Relaxed point defects in Y3Pt2Ga9 (Immm)

Each is one defect in a periodic cell, named by the atoms that it adds and removes. Nearby atoms may have rearranged, and its site needn't be the most stable one. Unless it was free, the lattice is the bulk crystal's, which may come from another functional.

One interstitial H atom (Ga27HPt6Y9), relaxed in r2SCAN with the lattice free:
43
Lattice="-6.2541 5.0567 6.1176 -6.2541 -5.0567 6.1176 6.2541 5.0567 6.1176" pbc="T T T"
Ga -2.083 -1.216 2.037
Ga -2.083 1.281 2.134
Ga 2.08 2.365 4.396
Ga -2.083 2.063 4.685
Pt -4.076 -2.343 6.111
Ga -2.083 -0.401 6.111
Ga -6.177 0.394 6.111
Pt -4.244 2.366 6.111
Pt 0.078 2.366 6.111
Y -2.083 5.014 6.111
Ga -2.083 2.063 7.538
Ga -6.228 -2.17 7.604
Ga -6.246 2.365 7.826
Ga 2.08 2.365 7.826
Y -8.337 0.043 8.235
Ga -4.076 3.767 8.209
Ga -0.091 3.767 8.209
Ga -4.23 6.273 8.159
Ga 0.063 6.273 8.159
Y -4.175 -0.032 8.257
Ga -10.33 -1.29 10.131
Ga -6.345 -1.29 10.131
Ga -2.083 1.281 10.088
Y -6.245 5.025 10.083
Y 2.079 5.025 10.083
Y -2.083 5.099 10.104
Ga -2.083 -1.216 10.185
Ga -6.191 1.217 10.181
Ga -8.337 2.658 10.5
Ga 0.008 7.422 10.513
Ga -4.193 2.887 10.735
Ga 0.026 2.887 10.735
Y -4.152 0.015 12.229
Y -0.014 0.015 12.229
Pt -2.083 2.58 12.229
Pt -6.344 2.713 12.229
H -2.083 4.254 12.229
Ga -4.243 5.451 12.229
Pt -2.083 7.343 12.229
Ga -4.193 2.887 13.722
Ga -8.337 2.658 13.957
Y -6.245 5.025 14.375
Ga -4.23 6.273 16.299
